Relaxed structures: P-62m CaAgAs(10-10) on P-421m BaS3(100)

1 cell of CaAgAs(10-10) on 1 of BaS3(100), with [0001] along [001]; the film is strained by −2.4% and −4.3% in the plane and +2.7% along its normal. The learned potential PET-MAD placed the film on the substrate, for up to three pairs of terminations. DFT then relaxed up to 6 Å on each side of the interface, with the rest of the substrate held and the rest of the film rigid, and the same atoms of each slab alone.

The interface (12 Ag, 12 As, 6 Ba, 12 Ca and 18 S atoms), relaxed in r2SCAN+rVV10:
60
Lattice="4.1638 0 0 0 6.8689 0 0 0 60.48" pbc="T T F"
S 2.135 1.434 7.7
S 3.255 0.137 8.836
Ba 4.144 3.363 9.171
S 2.137 5.71 10.086
S 1.987 2.168 11.242
Ba 4.136 6.821 12.401
S 0.856 3.409 12.469
S 1.986 4.665 13.662
S 2.177 1.231 14.634
S 3.3 0 15.865
Ba 0 3.434 15.865
S 2.177 5.638 17.096
S 1.986 2.204 18.069
Ba 0 0 19.3
S 0.864 3.434 19.3
S 1.986 4.665 20.53
S 2.177 1.231 21.503
Ba 4.155 3.443 22.74
S 3.297 6.853 22.726
S 2.185 5.643 24.016
S 1.98 2.234 24.834
Ba 0.071 0.215 25.96
S 0.932 3.423 26.208
S 2.278 5.735 28.04
Ag 2.211 2.901 28.259
As 2.439 0.69 29.482
Ca 0.266 5.361 29.844
Ca 0.318 1.98 31.034
As 2.378 3.947 31.536
Ag 2.378 6.538 32.064
As 0.301 0.571 33.651
Ag 2.382 2.271 33.676
Ca 0.299 4.555 33.658
Ag 2.383 6.583 35.266
As 2.382 3.986 35.779
Ca 0.3 1.966 36.296
Ca 0.3 5.403 37.404
As 2.382 0.552 37.923
Ag 2.381 3.147 38.434
Ca 0.3 1.094 40.045
As 0.299 3.99 40.044
Ag 2.38 5.666 40.041
Ag 2.383 3.148 41.654
As 2.382 0.552 42.167
Ca 0.3 5.401 42.684
Ca 0.3 1.968 43.792
As 2.382 3.987 44.311
Ag 2.381 6.581 44.822
As 0.299 0.556 46.432
Ag 2.38 2.232 46.429
Ca 0.3 4.528 46.433
Ag 2.383 6.583 48.043
As 2.382 3.981 48.529
Ca 0.299 1.978 49.052
Ca 0.3 5.361 50.136
As 2.381 0.576 50.707
Ag 2.378 3.132 51.22
Ag 2.384 5.57 52.554
Ca 0.295 1.146 52.716
As 0.302 4.021 52.849

The strained slab of P-62m CaAgAs(10-10) alone (12 Ag, 12 As and 12 Ca atoms), relaxed in r2SCAN+rVV10:
36
Lattice="4.1638 0 0 0 6.8689 0 0 0 38.4" pbc="T T F"
Ag 2.38 2.889 7.348
As 2.38 0.391 7.613
Ca 0.298 5.372 7.963
Ca 0.298 1.821 9.257
As 2.38 3.968 9.741
Ag 2.38 6.535 10.226
Ca 0.298 4.532 11.843
As 0.298 0.542 11.882
Ag 2.38 2.238 11.88
Ag 2.381 6.561 13.455
As 2.38 3.965 13.967
Ca 0.298 1.945 14.484
Ca 0.298 5.381 15.592
As 2.38 0.531 16.111
Ag 2.379 3.125 16.622
Ca 0.298 1.072 18.233
As 0.297 3.968 18.232
Ag 2.378 5.644 18.23
Ag 2.381 3.127 19.843
As 2.38 0.53 20.355
Ca 0.298 5.379 20.872
Ca 0.298 1.946 21.98
As 2.38 3.965 22.499
Ag 2.379 6.56 23.01
As 0.297 0.534 24.62
Ag 2.378 2.21 24.618
Ca 0.298 4.506 24.621
Ag 2.381 6.561 26.231
As 2.38 3.959 26.717
Ca 0.297 1.956 27.24
Ca 0.298 5.339 28.325
As 2.378 0.555 28.895
Ag 2.376 3.11 29.408
Ag 2.382 5.548 30.742
Ca 0.293 1.124 30.904
As 0.3 3.999 31.038

The interface (12 Ag, 12 As, 6 Ba, 12 Ca and 18 S atoms), relaxed in r2SCAN+rVV10:
60
Lattice="4.1638 0 0 0 6.8689 0 0 0 60.48" pbc="T T F"
S 2.135 1.434 7.645
S 3.255 0.137 8.781
Ba 4.144 3.363 9.116
S 2.137 5.71 10.031
S 1.987 2.168 11.187
Ba 4.136 6.821 12.346
S 0.856 3.409 12.414
S 1.986 4.665 13.607
S 2.177 1.231 14.579
S 3.3 0 15.81
Ba 0 3.434 15.81
S 2.177 5.638 17.041
S 1.986 2.204 18.014
Ba 0 0 19.245
S 0.864 3.434 19.245
S 1.986 4.665 20.475
S 2.177 1.231 21.448
S 3.301 0.003 22.702
Ba 4.153 3.447 22.669
S 2.17 5.649 23.95
S 1.976 2.114 24.849
S 0.85 3.437 25.93
Ba 4.121 0.074 26.255
S 1.929 4.732 27.363
Ca 4.064 3.135 28.625
As 2.009 1.084 28.966
Ag 2.008 5.496 29.827
Ca 4.081 0.506 31.135
Ag 1.991 2.737 31.171
As 4.078 4.441 31.26
Ag 2.002 5.318 32.837
As 1.996 1.041 33.308
Ca 4.078 3.045 33.848
Ca 4.079 6.496 34.937
As 1.997 4.477 35.456
Ag 1.996 1.883 35.967
As 4.078 1.04 37.577
Ca 4.079 3.936 37.579
Ag 1.995 6.232 37.575
Ag 1.998 1.881 39.188
As 1.997 4.478 39.7
Ca 4.079 6.497 40.217
Ca 4.079 3.062 41.325
As 1.997 1.043 41.844
Ag 1.996 5.317 42.355
Ca 4.079 0.501 43.967
Ag 1.995 2.798 43.963
As 4.078 4.474 43.965
Ag 1.998 5.316 45.576
As 1.997 1.043 46.088
Ca 4.079 3.063 46.605
Ca 4.079 6.496 47.714
As 1.996 4.48 48.192
Ag 1.995 1.894 48.727
As 4.077 1.038 50.335
Ag 1.994 6.21 50.316
Ca 4.077 3.959 50.373
Ag 1.997 2.091 51.752
As 1.993 4.568 52.474
Ca 4.075 6.409 52.878

The strained slab of P-62m CaAgAs(10-10) alone (12 Ag, 12 As and 12 Ca atoms), relaxed in r2SCAN+rVV10:
36
Lattice="4.1638 0 0 0 6.8689 0 0 0 38.4" pbc="T T F"
Ca 4.088 2.934 7.07
As 2.006 1.12 7.477
Ag 2.005 5.507 8.226
Ca 4.088 0.494 9.59
Ag 2.006 2.748 9.635
As 4.088 4.438 9.593
Ag 2.006 5.291 11.251
As 2.006 1.028 11.745
Ca 4.088 3.044 12.258
Ca 4.088 6.483 13.357
As 2.007 4.465 13.876
Ag 2.006 1.87 14.387
As 4.088 1.027 15.997
Ca 4.088 3.924 15.998
Ag 2.005 6.22 15.994
Ag 2.007 1.869 17.608
As 2.007 4.465 18.12
Ca 4.089 6.485 18.637
Ca 4.088 3.049 19.745
As 2.007 1.03 20.264
Ag 2.006 5.305 20.775
Ca 4.088 0.489 22.386
Ag 2.005 2.786 22.383
As 4.088 4.462 22.385
Ag 2.007 5.303 23.996
As 2.007 1.031 24.508
Ca 4.089 3.051 25.025
Ca 4.088 6.483 26.133
As 2.006 4.468 26.612
Ag 2.004 1.882 27.146
Ag 2.004 6.197 28.735
As 4.086 1.026 28.755
Ca 4.086 3.946 28.792
Ag 2.006 2.079 30.172
As 2.002 4.556 30.893
Ca 4.085 6.396 31.297

The interface (12 Ag, 12 As, 6 Ba, 12 Ca and 18 S atoms), relaxed in r2SCAN+rVV10:
60
Lattice="4.1638 0 0 0 6.8689 0 0 0 60.48" pbc="T T F"
S 2.135 1.434 7.643
S 3.255 0.137 8.779
Ba 4.144 3.363 9.113
S 2.137 5.71 10.029
S 1.987 2.168 11.185
Ba 4.136 6.821 12.344
S 0.856 3.409 12.412
S 1.986 4.665 13.604
S 2.177 1.231 14.577
S 3.3 0 15.808
Ba 0 3.434 15.808
S 2.177 5.638 17.039
S 1.986 2.204 18.012
Ba 0 0 19.242
S 0.864 3.434 19.242
S 1.986 4.665 20.473
S 2.177 1.231 21.446
Ba 0.006 3.435 22.684
S 3.305 6.86 22.676
S 2.173 5.638 23.925
S 2.008 2.168 24.866
S 0.839 3.428 25.987
Ba 0.003 0.05 26.094
S 1.985 4.771 27.414
Ca 4.052 3.802 29.146
As 4.015 0.94 29.273
Ag 1.952 6.267 29.501
Ag 1.96 1.794 30.872
As 1.946 4.332 31.352
Ca 4.028 6.377 31.913
Ca 4.032 2.932 32.993
As 1.948 0.912 33.536
Ag 1.947 5.165 34.021
Ca 4.03 0.35 35.633
Ag 1.946 2.646 35.629
As 4.029 4.322 35.632
Ag 1.948 5.164 37.242
As 1.948 0.891 37.755
Ca 4.03 2.911 38.272
Ca 4.03 6.344 39.38
As 1.948 4.325 39.899
Ag 1.947 1.731 40.41
As 4.029 0.888 42.02
Ca 4.03 3.784 42.021
Ag 1.946 6.081 42.017
Ag 1.948 1.73 43.63
As 1.948 4.326 44.143
Ca 4.03 6.346 44.66
Ca 4.03 2.91 45.768
As 1.948 0.891 46.287
Ag 1.947 5.165 46.798
As 4.029 4.326 48.334
Ca 4.029 0.333 48.4
Ag 1.945 2.628 48.377
Ag 1.947 5.18 49.977
As 1.947 0.881 50.49
Ca 4.027 3.036 50.968
Ca 4.028 6.345 52.249
As 1.944 4.472 52.602
Ag 1.944 1.972 52.886

The strained slab of P-62m CaAgAs(10-10) alone (12 Ag, 12 As and 12 Ca atoms), relaxed in r2SCAN+rVV10:
36
Lattice="4.1638 0 0 0 6.8689 0 0 0 38.4" pbc="T T F"
As 4.064 0.925 7.354
Ca 4.064 3.779 7.469
Ag 1.982 6.239 7.656
Ag 1.981 1.776 8.993
As 1.982 4.326 9.483
Ca 4.064 6.415 10.036
Ca 4.064 2.926 11.147
As 1.982 0.921 11.693
Ag 1.982 5.184 12.17
Ca 4.064 0.368 13.782
Ag 1.981 2.665 13.778
As 4.064 4.341 13.78
Ag 1.983 5.183 15.391
As 1.983 0.91 15.903
Ca 4.065 2.93 16.42
Ca 4.065 6.363 17.529
As 1.983 4.344 18.047
Ag 1.982 1.75 18.558
As 4.064 0.907 20.169
Ca 4.064 3.803 20.17
Ag 1.981 6.099 20.166
Ag 1.983 1.748 21.779
As 1.983 4.344 22.291
Ca 4.065 6.364 22.808
Ca 4.065 2.928 23.917
As 1.983 0.91 24.436
Ag 1.982 5.184 24.947
Ca 4.064 0.351 26.549
Ag 1.98 2.647 26.526
As 4.063 4.345 26.482
Ag 1.982 5.199 28.126
As 1.982 0.899 28.639
Ca 4.062 3.055 29.117
Ca 4.062 6.364 30.398
As 1.979 4.491 30.751
Ag 1.978 1.991 31.035
